Relaxed structures from a DFT study of an adlayer of NH2 on Si-terminated tetragonal WSi2(112)

They can include metastable forms and reference structures, such as a clean host or a free molecule. Learned potentials proposed many of the starting structures, and made any amorphous part.

A slab (H18N9Si60W24), relaxed in rev-vdW-DF2 with the first 48 atoms held:
111
Lattice="12.8777 0 0 -3.2607 9.6582 0 0 0 25" pbc="T T F"
Si 3.079 3.092 6
Si 9.518 3.092 6
Si -0.154 6.311 6
Si 6.285 6.311 6
Si 3.051 9.531 6
Si 9.49 9.531 6
Si 5.51 2.3 6.67
Si 11.949 2.3 6.67
Si 2.276 5.519 6.67
Si 8.715 5.519 6.67
Si -0.957 8.739 6.67
Si 5.482 8.739 6.67
W 1.479 1.485 7.322
W 7.918 1.485 7.322
W 4.685 4.705 7.322
W 11.124 4.705 7.322
W 1.451 7.924 7.322
W 7.89 7.924 7.322
Si 3.887 0.671 7.973
Si 10.326 0.671 7.973
Si 0.654 3.89 7.973
Si 7.093 3.89 7.973
Si 3.86 7.109 7.973
Si 10.299 7.109 7.973
Si 3.085 3.098 8.643
Si 9.524 3.098 8.643
Si -0.148 6.317 8.643
Si 6.29 6.317 8.643
Si 3.057 9.537 8.643
Si 9.496 9.537 8.643
W 5.493 2.283 9.294
W 11.932 2.283 9.294
W 2.26 5.503 9.294
W 8.699 5.503 9.294
W -0.973 8.722 9.294
W 5.465 8.722 9.294
Si 1.462 1.468 9.946
Si 7.901 1.468 9.946
Si 4.668 4.688 9.946
Si 11.107 4.688 9.946
Si 1.435 7.907 9.946
Si 7.874 7.907 9.946
Si 3.893 0.676 10.616
Si 10.332 0.676 10.616
Si 0.66 3.896 10.616
Si 7.099 3.896 10.616
Si 3.866 7.115 10.616
Si 10.304 7.115 10.616
W -0.162 6.302 11.249
W 3.074 3.093 11.267
W 9.507 3.09 11.254
W 6.282 6.301 11.271
W 3.051 9.523 11.282
W 9.499 9.543 11.319
Si 11.932 2.277 11.939
Si 8.718 5.511 11.882
Si -0.973 8.726 11.887
Si 5.473 8.744 11.898
Si 5.505 2.295 11.979
Si 2.281 5.514 11.984
Si 1.512 1.508 12.609
Si 7.892 1.469 12.746
Si 4.69 4.709 12.731
Si 1.451 7.887 12.743
Si 7.847 7.861 12.674
Si 11.081 4.668 12.768
W 3.871 0.675 13.145
W 0.649 3.905 13.14
W 10.358 0.665 13.165
W 7.156 3.93 13.182
W 10.323 7.137 13.165
W 3.899 7.167 13.191
Si 9.494 3.001 13.817
Si 3.139 3.085 13.838
Si -0.155 6.256 13.811
Si 6.285 6.267 13.842
Si 3.099 9.519 13.87
Si 9.326 9.341 13.95
Si 8.919 5.503 14.5
Si -0.639 8.548 14.486
Si 5.697 8.698 14.53
Si -0.767 2.447 14.664
Si 5.079 1.641 15.013
Si 1.862 4.837 15.028
N 6.325 3.011 15.115
N 3.049 6.254 15.134
N 0.21 0.935 15.318
H 1.218 1.081 15.501
H 7.149 2.663 15.625
H 2.591 7.026 15.638
H 5.924 3.785 15.662
H 3.865 5.969 15.694
H 12.676 0.565 16.186
N 11.677 3.046 16.293
H 11.122 3.912 16.269
N 8.968 5.369 16.256
N -0.709 8.555 16.252
N 5.626 8.63 16.282
N 4.736 1.418 16.708
N 1.5 4.562 16.683
H -1.081 7.712 16.694
H 0.149 8.848 16.725
H 8.251 4.84 16.754
H 9.17 6.236 16.756
H 4.828 8.228 16.772
H 6 9.427 16.795
H 11.137 2.382 16.857
H 0.679 3.99 16.913
H 3.774 1.211 16.972
H 5.197 1.969 17.428
H 1.97 4.974 17.483

A slab (H18N9Si60W24), relaxed in rev-vdW-DF2 with the first 48 atoms held:
111
Lattice="12.8777 0 0 -3.2607 9.6582 0 0 0 25" pbc="T T F"
Si 3.079 3.092 6
Si 9.518 3.092 6
Si -0.154 6.311 6
Si 6.285 6.311 6
Si 3.051 9.531 6
Si 9.49 9.531 6
Si 5.51 2.3 6.67
Si 11.949 2.3 6.67
Si 2.276 5.519 6.67
Si 8.715 5.519 6.67
Si -0.957 8.739 6.67
Si 5.482 8.739 6.67
W 1.479 1.485 7.322
W 7.918 1.485 7.322
W 4.685 4.705 7.322
W 11.124 4.705 7.322
W 1.451 7.924 7.322
W 7.89 7.924 7.322
Si 3.887 0.671 7.973
Si 10.326 0.671 7.973
Si 0.654 3.89 7.973
Si 7.093 3.89 7.973
Si 3.86 7.109 7.973
Si 10.299 7.109 7.973
Si 3.085 3.098 8.643
Si 9.524 3.098 8.643
Si -0.148 6.317 8.643
Si 6.29 6.317 8.643
Si 3.057 9.537 8.643
Si 9.496 9.537 8.643
W 5.493 2.283 9.294
W 11.932 2.283 9.294
W 2.26 5.503 9.294
W 8.699 5.503 9.294
W -0.973 8.722 9.294
W 5.465 8.722 9.294
Si 1.462 1.468 9.946
Si 7.901 1.468 9.946
Si 4.668 4.688 9.946
Si 11.107 4.688 9.946
Si 1.435 7.907 9.946
Si 7.874 7.907 9.946
Si 3.893 0.676 10.616
Si 10.332 0.676 10.616
Si 0.66 3.896 10.616
Si 7.099 3.896 10.616
Si 3.866 7.115 10.616
Si 10.304 7.115 10.616
W 3.078 3.094 11.268
W 9.508 3.086 11.25
W -0.165 6.311 11.252
W 6.27 6.31 11.261
W 3.056 9.518 11.266
W 9.512 9.542 11.317
Si 5.492 2.299 11.878
Si 11.93 2.292 11.933
Si -0.962 8.738 11.906
Si 5.485 8.736 11.894
Si 2.285 5.508 11.984
Si 8.722 5.505 11.98
Si 1.526 1.516 12.597
Si 1.448 7.881 12.738
Si 7.854 7.853 12.697
Si 7.902 1.444 12.774
Si 4.666 4.701 12.753
Si 11.077 4.697 12.751
W 0.65 3.905 13.133
W 7.093 3.889 13.131
W 3.911 0.686 13.162
W 10.348 0.682 13.159
W 3.909 7.161 13.194
W 10.345 7.176 13.19
Si 9.564 3.027 13.814
Si -0.134 6.249 13.804
Si 6.303 6.286 13.843
Si 3.024 9.49 13.846
Si 3.132 3.023 13.87
Si 9.334 9.399 13.908
Si 5.776 2.209 14.491
Si -0.584 8.544 14.499
Si 5.672 8.737 14.527
Si -0.746 2.432 14.678
Si 1.892 4.819 15.015
Si 8.376 4.821 14.987
N 3.071 6.242 15.128
N 9.46 6.298 15.139
N 0.281 0.948 15.291
H 1.296 1.115 15.403
H 8.934 7.068 15.573
H 3.893 5.95 15.674
H 2.611 7.001 15.651
H 10.246 6.083 15.766
H -0.067 0.555 16.176
N 5.743 2.217 16.258
N 11.71 2.956 16.341
N -0.666 8.539 16.263
N 5.626 8.681 16.281
H 11.045 3.736 16.351
H 5.107 1.552 16.7
H 5.595 3.143 16.666
N 8.265 4.371 16.658
N 1.483 4.602 16.673
H -0.784 7.659 16.768
H 4.866 8.203 16.768
H -0.006 9.14 16.755
H 5.853 9.554 16.756
H 11.261 2.219 16.896
H 7.736 3.538 16.913
H 0.705 3.971 16.9
H 8.431 4.997 17.441
H 2.07 4.843 17.465

A slab (H18N9Si60W24), relaxed in rev-vdW-DF2 with the first 48 atoms held:
111
Lattice="12.8777 0 0 -3.2607 9.6582 0 0 0 25" pbc="T T F"
Si 3.079 3.092 6
Si 9.518 3.092 6
Si -0.154 6.311 6
Si 6.285 6.311 6
Si 3.051 9.531 6
Si 9.49 9.531 6
Si 5.51 2.3 6.67
Si 11.949 2.3 6.67
Si 2.276 5.519 6.67
Si 8.715 5.519 6.67
Si -0.957 8.739 6.67
Si 5.482 8.739 6.67
W 1.479 1.485 7.322
W 7.918 1.485 7.322
W 4.685 4.705 7.322
W 11.124 4.705 7.322
W 1.451 7.924 7.322
W 7.89 7.924 7.322
Si 3.887 0.671 7.973
Si 10.326 0.671 7.973
Si 0.654 3.89 7.973
Si 7.093 3.89 7.973
Si 3.86 7.109 7.973
Si 10.299 7.109 7.973
Si 3.085 3.098 8.643
Si 9.524 3.098 8.643
Si -0.148 6.317 8.643
Si 6.29 6.317 8.643
Si 3.057 9.537 8.643
Si 9.496 9.537 8.643
W 5.493 2.283 9.294
W 11.932 2.283 9.294
W 2.26 5.503 9.294
W 8.699 5.503 9.294
W -0.973 8.722 9.294
W 5.465 8.722 9.294
Si 1.462 1.468 9.946
Si 7.901 1.468 9.946
Si 4.668 4.688 9.946
Si 11.107 4.688 9.946
Si 1.435 7.907 9.946
Si 7.874 7.907 9.946
Si 3.893 0.676 10.616
Si 10.332 0.676 10.616
Si 0.66 3.896 10.616
Si 7.099 3.896 10.616
Si 3.866 7.115 10.616
Si 10.304 7.115 10.616
W -0.158 6.3 11.247
W 3.071 3.095 11.274
W 9.51 3.096 11.271
W 6.278 6.308 11.264
W 3.045 9.527 11.269
W 9.493 9.529 11.286
Si 2.281 5.513 11.881
Si 8.707 5.519 11.892
Si 5.465 8.735 11.889
Si -1.012 8.754 11.896
Si 5.508 2.293 11.986
Si 11.956 2.265 12.025
Si 7.845 7.895 12.641
Si 1.49 1.501 12.654
Si 4.683 4.697 12.73
Si 11.124 4.699 12.668
Si 1.409 7.874 12.745
Si 7.893 1.484 12.758
W 3.904 0.655 13.149
W 10.356 0.649 13.165
W 0.702 3.945 13.185
W 7.126 3.947 13.189
W 3.848 7.144 13.165
W 10.31 7.151 13.167
Si 3.048 3.137 13.831
Si 9.446 3.208 13.806
Si -0.215 6.244 13.805
Si 6.184 6.328 13.849
Si 3.022 9.516 13.852
Si 9.169 9.186 14.255
Si 2.275 5.678 14.512
Si 8.652 5.759 14.525
Si -0.63 8.569 14.476
Si 5.364 9.05 14.525
Si 4.793 1.947 15.016
Si 11.111 2.119 14.984
N -0.208 3.094 15.127
N 6.237 3.091 15.138
H 0.504 2.498 15.573
H 7.008 2.624 15.636
H 5.957 3.906 15.701
H -0.367 3.895 15.753
N 9.508 9.482 15.933
N -0.538 8.445 16.246
N 2.191 5.63 16.26
N 8.648 5.71 16.274
N 5.347 9.058 16.291
H -2.497 9.154 16.362
H 12.193 0.416 16.541
H -0.715 7.512 16.628
H 0.343 8.793 16.634
N 4.471 1.681 16.703
N 10.704 1.91 16.681
H 9.045 6.522 16.748
H 6.246 8.82 16.719
H 9.821 1.413 16.838
H 1.837 4.814 16.76
H 7.875 5.315 16.809
H 2.928 6.093 16.788
H 4.599 8.537 16.752
H 3.594 1.236 16.968
H 10.767 2.717 17.303
H 4.82 2.292 17.438

A slab (H24N12Si60W24), relaxed in rev-vdW-DF2 with the first 48 atoms held:
120
Lattice="12.8777 0 0 -3.2607 9.6582 0 0 0 25" pbc="T T F"
Si 3.079 3.092 6
Si 9.518 3.092 6
Si -0.154 6.311 6
Si 6.285 6.311 6
Si 3.051 9.531 6
Si 9.49 9.531 6
Si 5.51 2.3 6.67
Si 11.949 2.3 6.67
Si 2.276 5.519 6.67
Si 8.715 5.519 6.67
Si -0.957 8.739 6.67
Si 5.482 8.739 6.67
W 1.479 1.485 7.322
W 7.918 1.485 7.322
W 4.685 4.705 7.322
W 11.124 4.705 7.322
W 1.451 7.924 7.322
W 7.89 7.924 7.322
Si 3.887 0.671 7.973
Si 10.326 0.671 7.973
Si 0.654 3.89 7.973
Si 7.093 3.89 7.973
Si 3.86 7.109 7.973
Si 10.299 7.109 7.973
Si 3.085 3.098 8.643
Si 9.524 3.098 8.643
Si -0.148 6.317 8.643
Si 6.29 6.317 8.643
Si 3.057 9.537 8.643
Si 9.496 9.537 8.643
W 5.493 2.283 9.294
W 11.932 2.283 9.294
W 2.26 5.503 9.294
W 8.699 5.503 9.294
W -0.973 8.722 9.294
W 5.465 8.722 9.294
Si 1.462 1.468 9.946
Si 7.901 1.468 9.946
Si 4.668 4.688 9.946
Si 11.107 4.688 9.946
Si 1.435 7.907 9.946
Si 7.874 7.907 9.946
Si 3.893 0.676 10.616
Si 10.332 0.676 10.616
Si 0.66 3.896 10.616
Si 7.099 3.896 10.616
Si 3.866 7.115 10.616
Si 10.304 7.115 10.616
W 3.056 3.087 11.283
W 9.495 3.087 11.283
W -0.167 6.3 11.269
W 6.272 6.3 11.269
W 3.061 9.531 11.306
W 9.5 9.531 11.306
Si -0.975 8.729 11.904
Si 5.463 8.729 11.904
Si 5.487 2.275 12.007
Si 11.926 2.275 12.007
Si 2.267 5.493 11.998
Si 8.706 5.493 11.998
Si 1.481 1.505 12.588
Si 7.919 1.505 12.587
Si 4.666 4.723 12.623
Si 11.105 4.723 12.623
Si 1.413 7.833 12.688
Si 7.853 7.834 12.688
W 3.903 0.66 13.195
W 10.341 0.66 13.195
W 0.637 3.928 13.194
W 7.076 3.928 13.194
W 3.904 7.16 13.168
W 10.343 7.16 13.168
Si 3.062 2.972 13.817
Si 9.5 2.972 13.816
Si -0.156 6.257 13.838
Si 6.282 6.258 13.838
Si 2.959 9.351 13.845
Si 9.398 9.352 13.846
Si -0.583 8.51 14.518
Si 5.857 8.51 14.518
Si 2.18 4.763 14.957
Si 8.619 4.762 14.958
N -0.483 3.222 15.12
N 5.957 3.22 15.12
N 3.093 6.332 15.142
N 9.531 6.333 15.142
Si 5.056 1.629 15.173
Si 11.492 1.632 15.173
H -1.167 3.98 15.231
H 5.272 3.977 15.232
H 1.109 1.259 15.281
H 7.552 1.256 15.278
N 0.24 0.717 15.417
N 6.682 0.715 15.415
H 2.447 7.049 15.505
H 8.884 7.048 15.503
H 3.85 6.24 15.83
H 10.286 6.242 15.833
H 0.184 3.304 15.91
H 6.625 3.301 15.91
H 0.409 0.071 16.201
H 6.851 0.07 16.2
N -0.743 8.522 16.294
N 5.702 8.518 16.294
N 1.824 4.267 16.648
N 8.265 4.266 16.647
N 4.373 1.469 16.796
N 10.806 1.475 16.795
H -0.831 7.625 16.777
H 5.623 7.62 16.775
H -0.04 9.102 16.767
H 6.4 9.104 16.767
H 3.376 1.67 16.881
H 9.81 1.676 16.877
H 2.629 3.924 17.177
H 9.07 3.924 17.178
H 1.355 4.975 17.22
H 7.792 4.971 17.22
H 4.878 1.877 17.586
H 11.309 1.887 17.584

A slab (H24N12Si60W24), relaxed in rev-vdW-DF2 with the first 48 atoms held:
120
Lattice="12.8777 0 0 -3.2607 9.6582 0 0 0 25" pbc="T T F"
Si 3.079 3.092 6
Si 9.518 3.092 6
Si -0.154 6.311 6
Si 6.285 6.311 6
Si 3.051 9.531 6
Si 9.49 9.531 6
Si 5.51 2.3 6.67
Si 11.949 2.3 6.67
Si 2.276 5.519 6.67
Si 8.715 5.519 6.67
Si -0.957 8.739 6.67
Si 5.482 8.739 6.67
W 1.479 1.485 7.322
W 7.918 1.485 7.322
W 4.685 4.705 7.322
W 11.124 4.705 7.322
W 1.451 7.924 7.322
W 7.89 7.924 7.322
Si 3.887 0.671 7.973
Si 10.326 0.671 7.973
Si 0.654 3.89 7.973
Si 7.093 3.89 7.973
Si 3.86 7.109 7.973
Si 10.299 7.109 7.973
Si 3.085 3.098 8.643
Si 9.524 3.098 8.643
Si -0.148 6.317 8.643
Si 6.29 6.317 8.643
Si 3.057 9.537 8.643
Si 9.496 9.537 8.643
W 5.493 2.283 9.294
W 11.932 2.283 9.294
W 2.26 5.503 9.294
W 8.699 5.503 9.294
W -0.973 8.722 9.294
W 5.465 8.722 9.294
Si 1.462 1.468 9.946
Si 7.901 1.468 9.946
Si 4.668 4.688 9.946
Si 11.107 4.688 9.946
Si 1.435 7.907 9.946
Si 7.874 7.907 9.946
Si 3.893 0.676 10.616
Si 10.332 0.676 10.616
Si 0.66 3.896 10.616
Si 7.099 3.896 10.616
Si 3.866 7.115 10.616
Si 10.304 7.115 10.616
W -0.18 6.297 11.216
W 3.046 9.524 11.25
W 3.078 3.078 11.255
W 9.502 3.089 11.256
W 6.294 6.313 11.327
W 9.503 9.536 11.322
Si 11.931 2.296 11.946
Si -0.965 8.708 11.873
Si 5.465 8.727 11.917
Si 5.498 2.289 11.977
Si 2.255 5.53 11.971
Si 8.728 5.499 12.035
Si 7.902 7.921 12.532
Si 1.508 1.508 12.598
Si 7.879 1.485 12.706
Si 4.642 4.67 12.655
Si 11.094 4.684 12.742
Si 1.38 7.817 12.817
W 3.882 0.661 13.134
W 0.69 3.905 13.144
W 10.33 0.674 13.169
W 7.129 3.933 13.24
W 3.866 7.159 13.188
W 10.382 7.178 13.22
Si 9.534 3.045 13.824
Si 3.06 3.138 13.791
Si 2.964 9.534 13.796
Si -0.161 6.24 13.909
Si 6.058 6.213 13.879
Si 9.279 9.384 13.944
Si -0.71 8.662 14.439
Si 5.233 9.153 14.507
Si -0.847 2.562 14.648
Si 4.725 1.915 15.013
N 6.252 2.891 15.123
Si 8.208 5.248 15.098
H 7.622 7.731 15.14
Si 1.656 4.865 15.223
N 9.792 6.147 15.184
N 2.945 6.239 15.16
N 0.135 1.008 15.3
N 7.194 6.805 15.342
H 7.006 2.227 15.355
H 10.518 5.46 15.424
H 1.134 1.165 15.515
H 3.759 5.913 15.695
H 2.592 7.063 15.665
N 0.201 5.872 15.847
H 6.238 3.575 15.895
H 9.749 6.827 15.954
H 12.563 0.662 16.159
H -0.481 5.182 16.22
H 6.605 6.925 16.178
N -0.762 8.743 16.214
N 11.591 3.233 16.282
N 5.225 8.982 16.287
H 0.278 6.678 16.484
N 4.402 1.704 16.723
H 10.755 2.825 16.708
N 1.964 3.998 16.741
N 7.941 4.583 16.73
H 0.069 9.075 16.705
H 9.068 0.001 16.784
H 2.776 3.377 16.753
H -1.296 8.088 16.786
H 4.321 8.892 16.758
H -0.5 3.122 16.935
H 8.362 3.67 16.909
H 3.508 1.335 17.039
H 4.864 2.259 17.441
H 8.17 5.199 17.513
H 1.968 4.567 17.591

A slab (H24N12Si60W24), relaxed in rev-vdW-DF2 with the first 48 atoms held:
120
Lattice="12.8777 0 0 -3.2607 9.6582 0 0 0 25" pbc="T T F"
Si 3.079 3.092 6
Si 9.518 3.092 6
Si -0.154 6.311 6
Si 6.285 6.311 6
Si 3.051 9.531 6
Si 9.49 9.531 6
Si 5.51 2.3 6.67
Si 11.949 2.3 6.67
Si 2.276 5.519 6.67
Si 8.715 5.519 6.67
Si -0.957 8.739 6.67
Si 5.482 8.739 6.67
W 1.479 1.485 7.322
W 7.918 1.485 7.322
W 4.685 4.705 7.322
W 11.124 4.705 7.322
W 1.451 7.924 7.322
W 7.89 7.924 7.322
Si 3.887 0.671 7.973
Si 10.326 0.671 7.973
Si 0.654 3.89 7.973
Si 7.093 3.89 7.973
Si 3.86 7.109 7.973
Si 10.299 7.109 7.973
Si 3.085 3.098 8.643
Si 9.524 3.098 8.643
Si -0.148 6.317 8.643
Si 6.29 6.317 8.643
Si 3.057 9.537 8.643
Si 9.496 9.537 8.643
W 5.493 2.283 9.294
W 11.932 2.283 9.294
W 2.26 5.503 9.294
W 8.699 5.503 9.294
W -0.973 8.722 9.294
W 5.465 8.722 9.294
Si 1.462 1.468 9.946
Si 7.901 1.468 9.946
Si 4.668 4.688 9.946
Si 11.107 4.688 9.946
Si 1.435 7.907 9.946
Si 7.874 7.907 9.946
Si 3.893 0.676 10.616
Si 10.332 0.676 10.616
Si 0.66 3.896 10.616
Si 7.099 3.896 10.616
Si 3.866 7.115 10.616
Si 10.304 7.115 10.616
W 3.064 3.083 11.237
W 9.505 3.072 11.248
W -0.165 6.299 11.23
W 6.284 6.324 11.31
W 3.042 9.528 11.263
W 9.505 9.536 11.318
Si 5.502 2.301 11.869
Si -0.968 8.736 11.891
Si 5.453 8.722 11.909
Si 11.931 2.299 12.039
Si 2.261 5.504 12.006
Si 8.727 5.493 12.011
Si 7.889 7.906 12.531
Si 1.497 1.511 12.622
Si 4.586 4.647 12.725
Si 11.104 4.675 12.705
Si 1.448 7.886 12.71
Si 7.872 1.479 12.769
W 3.905 0.687 13.149
W 10.321 0.664 13.181
W 0.706 3.939 13.248
W 7.091 3.909 13.173
W 10.358 7.149 13.174
W 3.892 7.157 13.194
Si -0.13 6.283 13.741
Si 3.054 3.024 13.796
Si 9.525 3.11 13.818
Si 2.958 9.555 13.839
Si 6.089 6.178 13.861
Si 9.315 9.289 13.891
Si 5.473 2.455 14.502
Si -0.602 8.555 14.462
Si 5.274 9.09 14.506
Si 11.424 1.709 15.145
Si 8.163 5.062 15.116
N -0.346 3.175 15.166
N 9.719 6.085 15.15
N 3.03 6.401 15.192
H 7.622 7.577 15.225
Si 1.78 5.031 15.391
H 10.52 5.487 15.378
N 7.162 6.661 15.372
N 0.085 0.62 15.489
H 1.031 1.032 15.513
H -0.845 4.007 15.499
H 2.598 7.237 15.607
H 3.826 6.17 15.798
H 0.38 3.02 15.886
H 9.648 6.775 15.91
H 6.559 6.757 16.2
N -0.636 8.54 16.235
H 12.865 0.01 16.308
N 5.338 2.442 16.255
N 5.278 8.93 16.263
H 3.324 3.385 16.379
N 0.58 5.694 16.546
H 0.336 6.687 16.454
N 2.442 3.876 16.574
H 5.054 1.598 16.75
N 8.007 4.376 16.737
H -0.319 9.368 16.737
N 10.727 1.621 16.776
H 9.773 1.982 16.823
H 5.991 3.017 16.789
H 8.105 3.362 16.768
H -1.307 8 16.784
H 4.404 8.826 16.778
H 5.952 9.508 16.773
H 11.267 2.07 17.523
H 2.474 4.198 17.545
H 8.519 4.793 17.517
H 0.745 5.494 17.535

A slab (H24N12Si60W24), relaxed in rev-vdW-DF2 with the first 48 atoms held:
120
Lattice="12.8777 0 0 -3.2607 9.6582 0 0 0 25" pbc="T T F"
Si 3.079 3.092 6
Si 9.518 3.092 6
Si -0.154 6.311 6
Si 6.285 6.311 6
Si 3.051 9.531 6
Si 9.49 9.531 6
Si 5.51 2.3 6.67
Si 11.949 2.3 6.67
Si 2.276 5.519 6.67
Si 8.715 5.519 6.67
Si -0.957 8.739 6.67
Si 5.482 8.739 6.67
W 1.479 1.485 7.322
W 7.918 1.485 7.322
W 4.685 4.705 7.322
W 11.124 4.705 7.322
W 1.451 7.924 7.322
W 7.89 7.924 7.322
Si 3.887 0.671 7.973
Si 10.326 0.671 7.973
Si 0.654 3.89 7.973
Si 7.093 3.89 7.973
Si 3.86 7.109 7.973
Si 10.299 7.109 7.973
Si 3.085 3.098 8.643
Si 9.524 3.098 8.643
Si -0.148 6.317 8.643
Si 6.29 6.317 8.643
Si 3.057 9.537 8.643
Si 9.496 9.537 8.643
W 5.493 2.283 9.294
W 11.932 2.283 9.294
W 2.26 5.503 9.294
W 8.699 5.503 9.294
W -0.973 8.722 9.294
W 5.465 8.722 9.294
Si 1.462 1.468 9.946
Si 7.901 1.468 9.946
Si 4.668 4.688 9.946
Si 11.107 4.688 9.946
Si 1.435 7.907 9.946
Si 7.874 7.907 9.946
Si 3.893 0.676 10.616
Si 10.332 0.676 10.616
Si 0.66 3.896 10.616
Si 7.099 3.896 10.616
Si 3.866 7.115 10.616
Si 10.304 7.115 10.616
W 3.061 3.079 11.241
W 9.477 9.513 11.224
W 9.494 3.106 11.279
W -0.15 6.314 11.32
W 6.283 6.299 11.26
W 3.07 9.538 11.314
Si 2.274 5.482 11.949
Si 5.467 8.741 11.91
Si -0.991 8.751 11.877
Si 5.493 2.282 11.999
Si 11.954 2.278 11.985
Si 8.705 5.523 11.996
Si 1.446 7.91 12.517
Si 7.924 1.521 12.609
Si 11.097 4.69 12.635
Si 4.64 4.669 12.707
Si 7.893 7.89 12.712
Si 1.372 1.416 12.867
W 3.912 0.654 13.161
W 10.335 0.704 13.164
W 0.675 3.911 13.196
W 7.089 3.944 13.195
W 3.883 7.11 13.16
W 10.367 7.194 13.202
Si 9.533 3.039 13.806
Si 3.041 3.052 13.778
Si 6.256 6.268 13.817
Si -0.278 6.165 13.901
Si 2.901 9.254 13.901
Si 9.414 9.497 13.931
Si 5.94 8.524 14.503
Si -1.039 9.004 14.452
Si 2.413 5.576 14.654
Si 8.587 4.832 14.942
Si 5.026 1.683 15.115
N 5.993 3.236 15.111
N 9.524 6.388 15.147
N -0.276 3.011 15.188
H 7.541 1.149 15.33
Si 11.313 1.646 15.253
H 5.361 4.027 15.285
N 0.952 6.683 15.28
N 6.622 0.688 15.425
H 1.149 7.69 15.402
H -0.713 3.838 15.613
H 8.882 7.083 15.554
H 0.535 2.797 15.785
H 10.289 6.253 15.819
N 12.373 0.239 15.878
H 6.673 3.222 15.889
H 0.624 6.293 16.176
N -1.05 8.991 16.231
H 6.644 0.096 16.264
N 2.696 4.985 16.34
N 6.028 8.508 16.265
H 8.481 9.22 16.332
H 0.379 0.31 16.413
H 3.322 4.178 16.411
N 8.213 4.403 16.648
N 4.345 1.562 16.748
N 10.377 1.869 16.744
H 9.568 2.492 16.726
H -0.21 9.352 16.693
H 6.142 9.408 16.744
H 3.353 1.789 16.832
H 5.517 7.818 16.815
H -1.458 8.213 16.753
H 7.407 4.911 17.027
H 3.057 5.715 16.963
H 8.978 4.53 17.316
H 4.857 1.986 17.525
H 10.886 1.98 17.623

A slab (H28N14Si60W24), relaxed in rev-vdW-DF2 with the first 48 atoms held:
126
Lattice="12.8777 0 0 -3.2607 9.6582 0 0 0 25" pbc="T T F"
Si 3.079 3.092 6
Si 9.518 3.092 6
Si -0.154 6.311 6
Si 6.285 6.311 6
Si 3.051 9.531 6
Si 9.49 9.531 6
Si 5.51 2.3 6.67
Si 11.949 2.3 6.67
Si 2.276 5.519 6.67
Si 8.715 5.519 6.67
Si -0.957 8.739 6.67
Si 5.482 8.739 6.67
W 1.479 1.485 7.322
W 7.918 1.485 7.322
W 4.685 4.705 7.322
W 11.124 4.705 7.322
W 1.451 7.924 7.322
W 7.89 7.924 7.322
Si 3.887 0.671 7.973
Si 10.326 0.671 7.973
Si 0.654 3.89 7.973
Si 7.093 3.89 7.973
Si 3.86 7.109 7.973
Si 10.299 7.109 7.973
Si 3.085 3.098 8.643
Si 9.524 3.098 8.643
Si -0.148 6.317 8.643
Si 6.29 6.317 8.643
Si 3.057 9.537 8.643
Si 9.496 9.537 8.643
W 5.493 2.283 9.294
W 11.932 2.283 9.294
W 2.26 5.503 9.294
W 8.699 5.503 9.294
W -0.973 8.722 9.294
W 5.465 8.722 9.294
Si 1.462 1.468 9.946
Si 7.901 1.468 9.946
Si 4.668 4.688 9.946
Si 11.107 4.688 9.946
Si 1.435 7.907 9.946
Si 7.874 7.907 9.946
Si 3.893 0.676 10.616
Si 10.332 0.676 10.616
Si 0.66 3.896 10.616
Si 7.099 3.896 10.616
Si 3.866 7.115 10.616
Si 10.304 7.115 10.616
W 3.061 3.075 11.231
W 9.5 3.075 11.231
W -0.171 6.298 11.233
W 6.268 6.298 11.233
W 3.061 9.539 11.303
W 9.5 9.539 11.303
Si -0.98 8.73 11.89
Si 5.459 8.73 11.89
Si 5.497 2.303 12.03
Si 11.936 2.303 12.03
Si 2.274 5.485 12.006
Si 8.713 5.485 12.006
Si 1.506 1.537 12.605
Si 7.944 1.536 12.605
Si 4.639 4.686 12.729
Si 11.078 4.686 12.728
Si 1.409 7.839 12.689
Si 7.848 7.839 12.688
W 3.895 0.669 13.168
W 10.334 0.669 13.168
W 0.682 3.947 13.249
W 7.121 3.947 13.25
W 3.891 7.161 13.175
W 10.329 7.161 13.175
Si 3.077 3.096 13.786
Si 9.515 3.095 13.787
Si -0.17 6.287 13.753
Si 6.27 6.286 13.753
Si 2.933 9.351 13.842
Si 9.372 9.351 13.842
Si -0.661 8.567 14.474
Si 5.779 8.566 14.474
Si 5.027 1.674 15.136
Si 11.467 1.673 15.136
H 1.101 1.266 15.234
H 7.539 1.262 15.24
N -0.449 3.233 15.182
N 5.991 3.232 15.182
N 3.16 6.269 15.182
N 9.596 6.271 15.183
N 0.22 0.742 15.362
N 6.656 0.74 15.364
H -1.051 4.035 15.386
H 5.39 4.035 15.387
Si 1.757 5.043 15.373
Si 8.195 5.043 15.373
H 3.997 5.852 15.61
H 10.432 5.857 15.614
H 2.91 7.066 15.781
H 9.344 7.069 15.779
H 0.23 3.18 15.964
H 6.67 3.178 15.963
H 0.352 0.138 16.182
H 6.783 0.136 16.185
N -0.838 8.594 16.242
N 5.605 8.594 16.242
H 0.397 6.832 16.32
H 6.832 6.829 16.323
H 3.048 3.274 16.438
H 9.49 3.276 16.436
N 0.641 5.859 16.512
N 7.077 5.856 16.513
N 2.238 3.863 16.628
N 8.679 3.864 16.627
N 4.389 1.445 16.768
N 10.831 1.443 16.769
H -1.245 7.809 16.751
H 5.196 7.81 16.753
H -0.095 9.047 16.78
H 6.347 9.048 16.779
H 3.379 1.42 16.893
H 9.821 1.424 16.895
H 0.834 5.758 17.511
H 7.268 5.752 17.512
H 4.832 1.914 17.561
H 11.278 1.909 17.561
H 2.307 4.209 17.588
H 8.75 4.211 17.587
